Relaxed structures from a DFT study of SiH3N(CH3)2 adsorbed on Si-terminated tetragonal WSi2(112)

They can include metastable forms and reference structures, such as a clean host or a free molecule. Learned potentials proposed many of the starting structures, and made any amorphous part.

A slab (C2H9NSi61W24), relaxed in rev-vdW-DF2 with the first 48 atoms held:
97
Lattice="12.8777 0 0 -3.2607 9.6582 0 0 0 25" pbc="T T F"
Si 3.079 3.092 6
Si 9.518 3.092 6
Si -0.154 6.311 6
Si 6.285 6.311 6
Si 3.051 9.531 6
Si 9.49 9.531 6
Si 5.51 2.3 6.67
Si 11.949 2.3 6.67
Si 2.276 5.519 6.67
Si 8.715 5.519 6.67
Si -0.957 8.739 6.67
Si 5.482 8.739 6.67
W 1.479 1.485 7.322
W 7.918 1.485 7.322
W 4.685 4.705 7.322
W 11.124 4.705 7.322
W 1.451 7.924 7.322
W 7.89 7.924 7.322
Si 3.887 0.671 7.973
Si 10.326 0.671 7.973
Si 0.654 3.89 7.973
Si 7.093 3.89 7.973
Si 3.86 7.109 7.973
Si 10.299 7.109 7.973
Si 3.085 3.098 8.643
Si 9.524 3.098 8.643
Si -0.148 6.317 8.643
Si 6.29 6.317 8.643
Si 3.057 9.537 8.643
Si 9.496 9.537 8.643
W 5.493 2.283 9.294
W 11.932 2.283 9.294
W 2.26 5.503 9.294
W 8.699 5.503 9.294
W -0.973 8.722 9.294
W 5.465 8.722 9.294
Si 1.462 1.468 9.946
Si 7.901 1.468 9.946
Si 4.668 4.688 9.946
Si 11.107 4.688 9.946
Si 1.435 7.907 9.946
Si 7.874 7.907 9.946
Si 3.893 0.676 10.616
Si 10.332 0.676 10.616
Si 0.66 3.896 10.616
Si 7.099 3.896 10.616
Si 3.866 7.115 10.616
Si 10.304 7.115 10.616
W 3.081 3.092 11.282
W 9.514 3.09 11.27
W -0.156 6.312 11.278
W 6.287 6.306 11.264
W 3.047 9.532 11.267
W 9.489 9.529 11.27
Si 2.27 5.525 11.848
Si 5.505 2.294 11.887
Si 11.937 2.296 11.881
Si 8.708 5.517 11.884
Si -0.961 8.736 11.886
Si 5.483 8.739 11.88
Si 4.682 4.683 12.749
Si 1.46 1.456 12.758
Si 7.902 1.455 12.758
Si 11.104 4.675 12.765
Si 1.434 7.898 12.769
Si 7.873 7.894 12.768
W 3.917 0.701 13.188
W 10.353 0.701 13.183
W 0.679 3.921 13.167
W 7.118 3.921 13.182
W 3.888 7.136 13.172
W 10.328 7.142 13.182
Si 3.076 3.055 13.881
Si 9.522 3.058 13.885
Si -0.146 6.273 13.886
Si 6.292 6.279 13.874
Si 3.059 9.485 13.875
Si 9.495 9.496 13.885
Si -0.749 2.236 14.381
Si 5.704 2.211 14.402
Si 2.467 5.42 14.388
Si 8.887 5.453 14.398
Si -0.8 8.682 14.403
Si 5.632 8.676 14.387
N 2.468 5.457 16.408
H 4.543 5.912 16.364
H 2.75 7.562 16.376
H 4.173 4.174 16.546
H 1.048 7.049 16.542
H 1.771 2.883 16.699
H -0.045 4.616 16.802
C 3.873 5.186 16.851
C 2.079 6.833 16.855
Si 1.339 4.225 17.157
H 3.945 5.291 17.944
H 2.167 6.906 17.95
H 1.577 4.384 18.625

A slab (C2H9NSi61W24), relaxed in rev-vdW-DF2 with the first 48 atoms held:
97
Lattice="12.8777 0 0 -3.2607 9.6582 0 0 0 25" pbc="T T F"
Si 3.079 3.092 6
Si 9.518 3.092 6
Si -0.154 6.311 6
Si 6.285 6.311 6
Si 3.051 9.531 6
Si 9.49 9.531 6
Si 5.51 2.3 6.67
Si 11.949 2.3 6.67
Si 2.276 5.519 6.67
Si 8.715 5.519 6.67
Si -0.957 8.739 6.67
Si 5.482 8.739 6.67
W 1.479 1.485 7.322
W 7.918 1.485 7.322
W 4.685 4.705 7.322
W 11.124 4.705 7.322
W 1.451 7.924 7.322
W 7.89 7.924 7.322
Si 3.887 0.671 7.973
Si 10.326 0.671 7.973
Si 0.654 3.89 7.973
Si 7.093 3.89 7.973
Si 3.86 7.109 7.973
Si 10.299 7.109 7.973
Si 3.085 3.098 8.643
Si 9.524 3.098 8.643
Si -0.148 6.317 8.643
Si 6.29 6.317 8.643
Si 3.057 9.537 8.643
Si 9.496 9.537 8.643
W 5.493 2.283 9.294
W 11.932 2.283 9.294
W 2.26 5.503 9.294
W 8.699 5.503 9.294
W -0.973 8.722 9.294
W 5.465 8.722 9.294
Si 1.462 1.468 9.946
Si 7.901 1.468 9.946
Si 4.668 4.688 9.946
Si 11.107 4.688 9.946
Si 1.435 7.907 9.946
Si 7.874 7.907 9.946
Si 3.893 0.676 10.616
Si 10.332 0.676 10.616
Si 0.66 3.896 10.616
Si 7.099 3.896 10.616
Si 3.866 7.115 10.616
Si 10.304 7.115 10.616
W 3.077 3.094 11.278
W 9.52 3.086 11.265
W -0.155 6.31 11.269
W 6.28 6.312 11.266
W 3.052 9.531 11.286
W 9.487 9.529 11.269
Si 5.508 2.302 11.847
Si 11.941 2.298 11.884
Si 2.271 5.517 11.887
Si 8.716 5.519 11.88
Si -0.968 8.733 11.88
Si 5.476 8.735 11.887
Si 1.457 1.456 12.767
Si 7.912 1.468 12.758
Si 4.666 4.688 12.761
Si 11.104 4.674 12.769
Si 1.431 7.897 12.761
Si 7.872 7.894 12.759
W 3.908 0.697 13.168
W 10.353 0.702 13.179
W 0.684 3.922 13.183
W 7.118 3.916 13.171
W 3.888 7.14 13.188
W 10.325 7.138 13.184
Si 3.083 3.069 13.879
Si 9.519 3.061 13.879
Si -0.152 6.286 13.88
Si 6.291 6.272 13.875
Si 3.045 9.515 13.889
Si 9.492 9.501 13.883
Si 12.101 2.247 14.401
Si 5.612 2.271 14.392
Si 2.386 5.508 14.409
Si 8.847 5.469 14.387
Si -0.807 8.699 14.385
Si 5.656 8.667 14.399
H 8.204 1.897 16.215
N 5.539 2.294 16.404
H 4.718 4.258 16.418
H 6.501 4.197 16.484
H 4.232 0.618 16.563
H 3.43 2.206 16.648
C 5.579 3.724 16.849
H 3.495 9.614 16.902
Si 7.04 1.409 16.995
C 4.318 1.637 16.959
H 5.537 3.769 17.948
H 4.373 1.617 18.06
H 7.139 1.821 18.429

A slab (C2H9NSi61W24), relaxed in rev-vdW-DF2 with the first 48 atoms held:
97
Lattice="12.8777 0 0 -3.2607 9.6582 0 0 0 25" pbc="T T F"
Si 3.079 3.092 6
Si 9.518 3.092 6
Si -0.154 6.311 6
Si 6.285 6.311 6
Si 3.051 9.531 6
Si 9.49 9.531 6
Si 5.51 2.3 6.67
Si 11.949 2.3 6.67
Si 2.276 5.519 6.67
Si 8.715 5.519 6.67
Si -0.957 8.739 6.67
Si 5.482 8.739 6.67
W 1.479 1.485 7.322
W 7.918 1.485 7.322
W 4.685 4.705 7.322
W 11.124 4.705 7.322
W 1.451 7.924 7.322
W 7.89 7.924 7.322
Si 3.887 0.671 7.973
Si 10.326 0.671 7.973
Si 0.654 3.89 7.973
Si 7.093 3.89 7.973
Si 3.86 7.109 7.973
Si 10.299 7.109 7.973
Si 3.085 3.098 8.643
Si 9.524 3.098 8.643
Si -0.148 6.317 8.643
Si 6.29 6.317 8.643
Si 3.057 9.537 8.643
Si 9.496 9.537 8.643
W 5.493 2.283 9.294
W 11.932 2.283 9.294
W 2.26 5.503 9.294
W 8.699 5.503 9.294
W -0.973 8.722 9.294
W 5.465 8.722 9.294
Si 1.462 1.468 9.946
Si 7.901 1.468 9.946
Si 4.668 4.688 9.946
Si 11.107 4.688 9.946
Si 1.435 7.907 9.946
Si 7.874 7.907 9.946
Si 3.893 0.676 10.616
Si 10.332 0.676 10.616
Si 0.66 3.896 10.616
Si 7.099 3.896 10.616
Si 3.866 7.115 10.616
Si 10.304 7.115 10.616
W 3.081 3.086 11.268
W 9.516 3.091 11.277
W -0.159 6.312 11.27
W 6.283 6.31 11.27
W 3.048 9.529 11.271
W 9.491 9.53 11.28
Si 11.943 2.306 11.85
Si 5.503 2.297 11.884
Si 2.277 5.519 11.878
Si 8.711 5.515 11.883
Si -0.962 8.734 11.886
Si 5.471 8.736 11.88
Si 1.474 1.462 12.752
Si 7.899 1.457 12.767
Si 4.668 4.673 12.768
Si 11.106 4.68 12.763
Si 1.436 7.894 12.757
Si 7.87 7.893 12.756
W 3.912 0.702 13.183
W 10.351 0.701 13.171
W 0.681 3.915 13.172
W 7.123 3.922 13.181
W 3.888 7.142 13.182
W 10.329 7.139 13.186
Si 3.08 3.057 13.884
Si 9.532 3.06 13.885
Si -0.148 6.261 13.88
Si 6.289 6.279 13.883
Si 3.056 9.499 13.885
Si 9.488 9.493 13.875
Si -0.732 2.208 14.394
Si 5.678 2.239 14.399
Si 2.437 5.458 14.378
Si 8.859 5.474 14.396
Si -0.756 8.644 14.399
Si 5.658 8.68 14.383
H 11.008 4.669 16.229
H 1.388 2.064 16.35
N -0.741 2.206 16.407
H 10.986 0.426 16.555
H 0.538 0.521 16.654
H 10.042 1.928 16.694
H 0.567 4.523 16.824
C 0.544 1.597 16.878
C 10.986 1.442 16.976
Si -0.795 3.961 16.97
H 0.653 1.744 17.965
H 11.072 1.397 18.073
H -1.141 3.82 18.418

A slab (C2H9NSi61W24), relaxed in rev-vdW-DF2 with the first 48 atoms held:
97
Lattice="12.8777 0 0 -3.2607 9.6582 0 0 0 25" pbc="T T F"
Si 3.079 3.092 6
Si 9.518 3.092 6
Si -0.154 6.311 6
Si 6.285 6.311 6
Si 3.051 9.531 6
Si 9.49 9.531 6
Si 5.51 2.3 6.67
Si 11.949 2.3 6.67
Si 2.276 5.519 6.67
Si 8.715 5.519 6.67
Si -0.957 8.739 6.67
Si 5.482 8.739 6.67
W 1.479 1.485 7.322
W 7.918 1.485 7.322
W 4.685 4.705 7.322
W 11.124 4.705 7.322
W 1.451 7.924 7.322
W 7.89 7.924 7.322
Si 3.887 0.671 7.973
Si 10.326 0.671 7.973
Si 0.654 3.89 7.973
Si 7.093 3.89 7.973
Si 3.86 7.109 7.973
Si 10.299 7.109 7.973
Si 3.085 3.098 8.643
Si 9.524 3.098 8.643
Si -0.148 6.317 8.643
Si 6.29 6.317 8.643
Si 3.057 9.537 8.643
Si 9.496 9.537 8.643
W 5.493 2.283 9.294
W 11.932 2.283 9.294
W 2.26 5.503 9.294
W 8.699 5.503 9.294
W -0.973 8.722 9.294
W 5.465 8.722 9.294
Si 1.462 1.468 9.946
Si 7.901 1.468 9.946
Si 4.668 4.688 9.946
Si 11.107 4.688 9.946
Si 1.435 7.907 9.946
Si 7.874 7.907 9.946
Si 3.893 0.676 10.616
Si 10.332 0.676 10.616
Si 0.66 3.896 10.616
Si 7.099 3.896 10.616
Si 3.866 7.115 10.616
Si 10.304 7.115 10.616
W 3.078 3.09 11.27
W 9.513 3.093 11.267
W -0.158 6.309 11.27
W 6.287 6.312 11.281
W 3.05 9.531 11.28
W 9.492 9.525 11.265
Si 5.476 8.745 11.849
Si 5.506 2.295 11.886
Si 11.95 2.3 11.88
Si 2.264 5.515 11.88
Si 8.712 5.513 11.888
Si -0.964 8.736 11.884
Si 7.888 7.905 12.749
Si 1.462 1.454 12.768
Si 7.903 1.465 12.768
Si 4.663 4.675 12.758
Si 11.105 4.674 12.76
Si 1.431 7.895 12.765
W 3.919 0.702 13.182
W 10.353 0.695 13.172
W 0.681 3.92 13.185
W 7.123 3.92 13.185
W 3.881 7.136 13.169
W 10.324 7.139 13.182
Si 9.524 3.049 13.879
Si 3.08 3.064 13.882
Si -0.151 6.28 13.882
Si 6.284 6.278 13.875
Si 3.065 9.5 13.886
Si 9.497 9.5 13.876
Si 12.085 2.246 14.386
Si 5.622 2.282 14.401
Si 8.891 5.443 14.406
Si 2.435 5.473 14.385
Si -0.791 8.679 14.401
Si 5.65 8.65 14.391
H 8.357 1.617 16.235
H 7.622 7.907 16.437
N 5.618 8.627 16.404
H 10.729 0.027 16.497
H 4.008 7.239 16.557
H 5.637 6.516 16.656
H 6.48 0.065 16.884
C 7.041 8.741 16.862
Si 7.916 0.421 16.995
C 5.02 7.376 16.96
H 7.081 8.704 17.961
H 4.992 7.431 18.06
H 8.306 0.524 18.434
